Relaxed structures from a DFT study of MoOCl3 adsorbed on Mo/Si-terminated tetragonal MoSi2(110)

They can include metastable forms and reference structures, such as a clean host or a free molecule. Learned potentials proposed many of the starting structures, and made any amorphous part.

A slab (Cl3Mo29OSi56), relaxed in rev-vdW-DF2 with the first 42 atoms held:
89
Lattice="12.0174 0 0 -6.0044 10.4182 0 0 0 22.5" pbc="T T F"
Si 10.746 0.245 6
Mo 8.155 0.744 6
Si 5.564 1.243 6
Si 3.021 1.733 6
Mo 0.43 2.232 6
Si 9.857 2.732 6
Si 7.314 3.222 6
Mo 4.723 3.721 6
Si 2.132 4.22 6
Si -0.411 4.71 6
Mo -3.002 5.209 6
Si 6.424 5.708 6
Si 3.881 6.198 6
Mo 1.29 6.697 6
Si -1.301 7.197 6
Si -3.844 7.686 6
Mo 5.583 8.186 6
Si 2.992 8.685 6
Si 0.449 9.175 6
Mo -2.142 9.674 6
Si -4.733 10.173 6
Mo 0 0 8.274
Si 9.426 0.499 8.274
Si 6.884 0.989 8.274
Mo 4.293 1.488 8.274
Si 1.702 1.988 8.274
Si -0.841 2.477 8.274
Mo 8.585 2.977 8.274
Si 5.994 3.476 8.274
Si 3.451 3.966 8.274
Mo 0.86 4.465 8.274
Si -1.731 4.964 8.274
Si 7.744 5.454 8.274
Mo 5.153 5.953 8.274
Si 2.562 6.452 8.274
Si 0.019 6.942 8.274
Mo -2.572 7.441 8.274
Si 6.854 7.941 8.274
Si 4.312 8.431 8.274
Mo 1.721 8.93 8.274
Si -0.871 9.429 8.274
Si -3.413 9.919 8.274
Mo 8.152 0.737 10.521
Mo 0.428 2.227 10.52
Mo 4.726 3.732 10.521
Mo -3 5.215 10.52
Mo 1.289 6.703 10.524
Si -3.823 7.682 10.537
Mo 5.582 8.182 10.543
Si 2.97 8.686 10.538
Mo -2.142 9.668 10.525
Si 10.748 0.259 10.577
Si 5.566 1.242 10.568
Si 3.021 1.736 10.563
Si 9.859 2.736 10.563
Si 7.308 3.216 10.566
Si 2.134 4.217 10.565
Si -0.414 4.71 10.569
Si 6.424 5.697 10.57
Si 3.878 6.188 10.573
Si -1.286 7.191 10.586
Si 0.434 9.178 10.586
Si -4.729 10.186 10.579
Mo 4.296 1.5 12.708
Mo 8.583 2.977 12.706
Mo 0.858 4.452 12.709
Mo -2.611 7.445 12.739
Si 6.916 7.98 12.725
Si 4.268 8.489 12.723
Mo 1.758 8.921 12.742
Si 9.394 0.544 12.807
Si 6.908 0.975 12.844
Si 1.681 2.023 12.814
Si -0.821 2.503 12.818
Si 5.963 3.472 12.834
Si 3.491 3.946 12.833
Si 7.784 5.409 12.795
Si 2.497 6.419 12.804
Si -3.357 9.95 12.817
Mo 6.01 10.404 12.82
Si -1.753 4.974 12.853
Mo 5.159 5.989 12.857
Si 0.041 6.937 12.873
Si -0.899 9.431 12.867
Mo 5.553 8.043 14.826
O 5.199 6.255 14.894
Cl 0.005 0.021 15.35
Cl -4.074 7.67 15.274
Cl 3.194 8.604 15.267

A slab (Cl3Mo29OSi56), relaxed in rev-vdW-DF2 with the first 42 atoms held:
89
Lattice="12.0174 0 0 -6.0044 10.4182 0 0 0 22.5" pbc="T T F"
Si 10.746 0.245 6
Mo 8.155 0.744 6
Si 5.564 1.243 6
Si 3.021 1.733 6
Mo 0.43 2.232 6
Si 9.857 2.732 6
Si 7.314 3.222 6
Mo 4.723 3.721 6
Si 2.132 4.22 6
Si -0.411 4.71 6
Mo -3.002 5.209 6
Si 6.424 5.708 6
Si 3.881 6.198 6
Mo 1.29 6.697 6
Si -1.301 7.197 6
Si -3.844 7.686 6
Mo 5.583 8.186 6
Si 2.992 8.685 6
Si 0.449 9.175 6
Mo -2.142 9.674 6
Si -4.733 10.173 6
Mo 0 0 8.274
Si 9.426 0.499 8.274
Si 6.884 0.989 8.274
Mo 4.293 1.488 8.274
Si 1.702 1.988 8.274
Si -0.841 2.477 8.274
Mo 8.585 2.977 8.274
Si 5.994 3.476 8.274
Si 3.451 3.966 8.274
Mo 0.86 4.465 8.274
Si -1.731 4.964 8.274
Si 7.744 5.454 8.274
Mo 5.153 5.953 8.274
Si 2.562 6.452 8.274
Si 0.019 6.942 8.274
Mo -2.572 7.441 8.274
Si 6.854 7.941 8.274
Si 4.312 8.431 8.274
Mo 1.721 8.93 8.274
Si -0.871 9.429 8.274
Si -3.413 9.919 8.274
Mo 8.168 0.751 10.513
Mo 0.435 2.237 10.525
Si 7.36 3.223 10.493
Mo 4.704 3.734 10.54
Mo 1.29 6.698 10.504
Mo 5.581 8.187 10.516
Mo -2.138 9.676 10.508
Si 10.751 0.249 10.562
Si 5.557 1.203 10.553
Si 3.008 1.733 10.582
Si 9.868 2.727 10.606
Si 2.131 4.231 10.561
Si -0.413 4.709 10.578
Mo 9.008 5.192 10.567
Si 3.882 6.207 10.577
Si -1.297 7.197 10.563
Si -3.84 7.688 10.553
Si 3.005 8.686 10.559
Si 0.449 9.164 10.551
Si -4.727 10.177 10.558
Si 6.424 5.718 10.652
Si 6.071 3.236 12.505
Mo 0.891 4.486 12.717
Mo -2.568 7.447 12.705
Mo 1.731 8.927 12.689
Mo -5.996 10.413 12.708
Si 9.431 0.49 12.819
Si 6.929 0.876 12.811
Mo 4.314 1.423 12.754
Si -0.8 2.47 12.846
Mo 8.537 2.922 12.837
Si 2.528 6.484 12.785
Si 0.044 6.954 12.819
Si 6.877 7.996 12.786
Si 4.328 8.469 12.825
Si -0.877 9.393 12.806
Si -3.388 9.9 12.806
Si 1.682 1.969 12.858
Si -1.713 4.978 12.86
Mo 5.157 6.029 12.87
Si 3.369 3.859 12.961
Si 7.809 5.524 12.986
O 4.301 4.603 14.199
Mo 6.333 4.191 14.605
Cl 5.267 1.957 15.206
Cl 6.009 6.492 15.302
Cl 8.481 3.245 15.361

A slab (Cl3Mo29OSi56), relaxed in rev-vdW-DF2 with the first 42 atoms held:
89
Lattice="12.0174 0 0 -6.0044 10.4182 0 0 0 22.5" pbc="T T F"
Si 10.746 0.245 6
Mo 8.155 0.744 6
Si 5.564 1.243 6
Si 3.021 1.733 6
Mo 0.43 2.232 6
Si 9.857 2.732 6
Si 7.314 3.222 6
Mo 4.723 3.721 6
Si 2.132 4.22 6
Si -0.411 4.71 6
Mo -3.002 5.209 6
Si 6.424 5.708 6
Si 3.881 6.198 6
Mo 1.29 6.697 6
Si -1.301 7.197 6
Si -3.844 7.686 6
Mo 5.583 8.186 6
Si 2.992 8.685 6
Si 0.449 9.175 6
Mo -2.142 9.674 6
Si -4.733 10.173 6
Mo 0 0 8.274
Si 9.426 0.499 8.274
Si 6.884 0.989 8.274
Mo 4.293 1.488 8.274
Si 1.702 1.988 8.274
Si -0.841 2.477 8.274
Mo 8.585 2.977 8.274
Si 5.994 3.476 8.274
Si 3.451 3.966 8.274
Mo 0.86 4.465 8.274
Si -1.731 4.964 8.274
Si 7.744 5.454 8.274
Mo 5.153 5.953 8.274
Si 2.562 6.452 8.274
Si 0.019 6.942 8.274
Mo -2.572 7.441 8.274
Si 6.854 7.941 8.274
Si 4.312 8.431 8.274
Mo 1.721 8.93 8.274
Si -0.871 9.429 8.274
Si -3.413 9.919 8.274
Mo 8.155 0.733 10.517
Mo 0.436 2.241 10.521
Mo 4.724 3.722 10.516
Mo -3.006 5.218 10.521
Si 3.897 6.197 10.545
Mo 5.581 8.187 10.516
Mo -2.148 9.666 10.519
Si 10.745 0.243 10.565
Si 5.567 1.245 10.559
Si 3.019 1.734 10.568
Si 9.859 2.728 10.557
Si 7.313 3.22 10.563
Si 2.137 4.216 10.59
Si -0.409 4.706 10.58
Si 6.436 5.705 10.572
Mo 1.299 6.695 10.552
Si -1.32 7.2 10.551
Si -3.863 7.692 10.576
Si 2.997 8.686 10.592
Si 0.453 9.177 10.577
Si -4.73 10.176 10.57
Mo 0.006 0.019 12.712
Mo 4.301 1.487 12.708
Mo 8.588 2.951 12.704
Mo 5.165 5.954 12.707
Si -0.041 6.95 12.744
Si 9.401 0.506 12.82
Si 6.906 1.012 12.794
Si 1.683 1.979 12.827
Si -0.822 2.439 12.797
Si 5.981 3.482 12.83
Si 3.506 3.947 12.833
Mo 0.848 4.499 12.828
Si -1.795 4.938 12.798
Si 2.642 6.44 12.793
Mo -2.543 7.435 12.758
Si 6.837 7.951 12.84
Si 4.38 8.436 12.847
Mo 1.692 8.901 12.825
Si -0.915 9.466 12.791
Si -3.382 9.919 12.847
Si 7.783 5.437 12.861
Mo 1.427 6.673 14.932
Cl -1.301 7.204 15.176
Cl 0.639 4.419 15.31
Cl 1.535 9.059 15.311
O 3.012 6.364 15.513

A slab (Cl3Mo29OSi56), relaxed in rev-vdW-DF2 with the first 42 atoms held:
89
Lattice="12.0174 0 0 -6.0044 10.4182 0 0 0 22.5" pbc="T T F"
Si 10.746 0.245 6
Mo 8.155 0.744 6
Si 5.564 1.243 6
Si 3.021 1.733 6
Mo 0.43 2.232 6
Si 9.857 2.732 6
Si 7.314 3.222 6
Mo 4.723 3.721 6
Si 2.132 4.22 6
Si -0.411 4.71 6
Mo -3.002 5.209 6
Si 6.424 5.708 6
Si 3.881 6.198 6
Mo 1.29 6.697 6
Si -1.301 7.197 6
Si -3.844 7.686 6
Mo 5.583 8.186 6
Si 2.992 8.685 6
Si 0.449 9.175 6
Mo -2.142 9.674 6
Si -4.733 10.173 6
Mo 0 0 8.274
Si 9.426 0.499 8.274
Si 6.884 0.989 8.274
Mo 4.293 1.488 8.274
Si 1.702 1.988 8.274
Si -0.841 2.477 8.274
Mo 8.585 2.977 8.274
Si 5.994 3.476 8.274
Si 3.451 3.966 8.274
Mo 0.86 4.465 8.274
Si -1.731 4.964 8.274
Si 7.744 5.454 8.274
Mo 5.153 5.953 8.274
Si 2.562 6.452 8.274
Si 0.019 6.942 8.274
Mo -2.572 7.441 8.274
Si 6.854 7.941 8.274
Si 4.312 8.431 8.274
Mo 1.721 8.93 8.274
Si -0.871 9.429 8.274
Si -3.413 9.919 8.274
Mo 8.16 0.762 10.529
Mo 0.432 2.239 10.52
Si 7.331 3.221 10.534
Mo 4.728 3.74 10.536
Mo 9.014 5.192 10.527
Si 6.411 5.711 10.547
Mo 1.288 6.694 10.517
Mo 5.576 8.168 10.529
Mo -2.142 9.672 10.54
Si 10.746 0.244 10.564
Si 5.557 1.225 10.567
Si 3.016 1.729 10.575
Si 9.864 2.734 10.583
Si 2.13 4.224 10.556
Si -0.411 4.71 10.561
Si 3.872 6.198 10.58
Si -1.294 7.202 10.575
Si -3.837 7.7 10.567
Si 2.993 8.688 10.568
Si 0.448 9.17 10.574
Si -4.731 10.177 10.571
Mo 12.005 0.001 12.713
Mo 4.311 1.497 12.742
Si 6.039 3.341 12.695
Mo 0.864 4.469 12.709
Si 7.759 5.521 12.708
Mo -2.595 7.427 12.745
Mo 1.734 8.928 12.718
Si 9.42 0.494 12.821
Si 6.913 0.918 12.818
Si 1.686 1.981 12.839
Si -0.797 2.471 12.829
Mo 8.571 2.989 12.823
Si 3.396 3.959 12.788
Si -1.698 4.961 12.806
Si 2.53 6.467 12.824
Si 0.041 6.944 12.839
Si 6.84 8.014 12.806
Si 4.33 8.421 12.836
Mo 5.18 5.94 12.856
Si -0.907 9.434 12.862
Si -3.381 9.915 12.862
Mo 6.755 4.541 14.778
O 5.358 5.707 14.883
Cl 5.217 2.636 15.206
Cl -3.639 6.363 15.239
Cl 8.597 2.98 15.344

A slab (Cl3Mo29OSi56), relaxed in rev-vdW-DF2 with the first 42 atoms held:
89
Lattice="12.0174 0 0 -6.0044 10.4182 0 0 0 22.5" pbc="T T F"
Si 10.746 0.245 6
Mo 8.155 0.744 6
Si 5.564 1.243 6
Si 3.021 1.733 6
Mo 0.43 2.232 6
Si 9.857 2.732 6
Si 7.314 3.222 6
Mo 4.723 3.721 6
Si 2.132 4.22 6
Si -0.411 4.71 6
Mo -3.002 5.209 6
Si 6.424 5.708 6
Si 3.881 6.198 6
Mo 1.29 6.697 6
Si -1.301 7.197 6
Si -3.844 7.686 6
Mo 5.583 8.186 6
Si 2.992 8.685 6
Si 0.449 9.175 6
Mo -2.142 9.674 6
Si -4.733 10.173 6
Mo 0 0 8.274
Si 9.426 0.499 8.274
Si 6.884 0.989 8.274
Mo 4.293 1.488 8.274
Si 1.702 1.988 8.274
Si -0.841 2.477 8.274
Mo 8.585 2.977 8.274
Si 5.994 3.476 8.274
Si 3.451 3.966 8.274
Mo 0.86 4.465 8.274
Si -1.731 4.964 8.274
Si 7.744 5.454 8.274
Mo 5.153 5.953 8.274
Si 2.562 6.452 8.274
Si 0.019 6.942 8.274
Mo -2.572 7.441 8.274
Si 6.854 7.941 8.274
Si 4.312 8.431 8.274
Mo 1.721 8.93 8.274
Si -0.871 9.429 8.274
Si -3.413 9.919 8.274
Si 10.761 0.24 10.547
Mo 8.154 0.752 10.518
Si 5.556 1.246 10.549
Mo 4.726 3.718 10.507
Mo 9.017 5.187 10.538
Mo 1.293 6.71 10.518
Mo 5.589 8.194 10.52
Mo -2.144 9.681 10.523
Si 3.011 1.736 10.577
Mo 0.424 2.217 10.559
Si 9.865 2.724 10.593
Si 7.318 3.215 10.571
Si 2.139 4.228 10.557
Si -0.409 4.722 10.564
Si 6.431 5.706 10.562
Si 3.881 6.193 10.566
Si -1.302 7.199 10.565
Si -3.842 7.686 10.563
Si 2.984 8.673 10.565
Si 0.439 9.171 10.572
Si -4.733 10.178 10.595
Si 9.43 0.423 12.687
Mo 4.296 1.501 12.709
Mo 0.88 4.501 12.699
Mo 5.171 5.95 12.709
Mo -2.581 7.446 12.713
Si 6.828 0.984 12.762
Mo 8.584 2.931 12.831
Si 5.966 3.489 12.795
Si 3.475 3.968 12.815
Si 7.767 5.452 12.825
Si 2.547 6.467 12.829
Si 0.041 6.948 12.819
Si 6.852 7.938 12.804
Si 4.323 8.358 12.786
Mo 1.737 8.937 12.756
Si -0.894 9.43 12.835
Si -3.383 9.916 12.839
Mo 5.969 10.392 12.833
Si 1.712 2.038 12.876
Si -0.786 2.611 12.864
Si -1.737 5.023 12.854
Mo 10.371 1.577 14.922
Cl 2.57 9.87 15.13
Cl 8.33 2.825 15.312
Cl 5.944 10.204 15.32
O -0.674 2.751 15.687
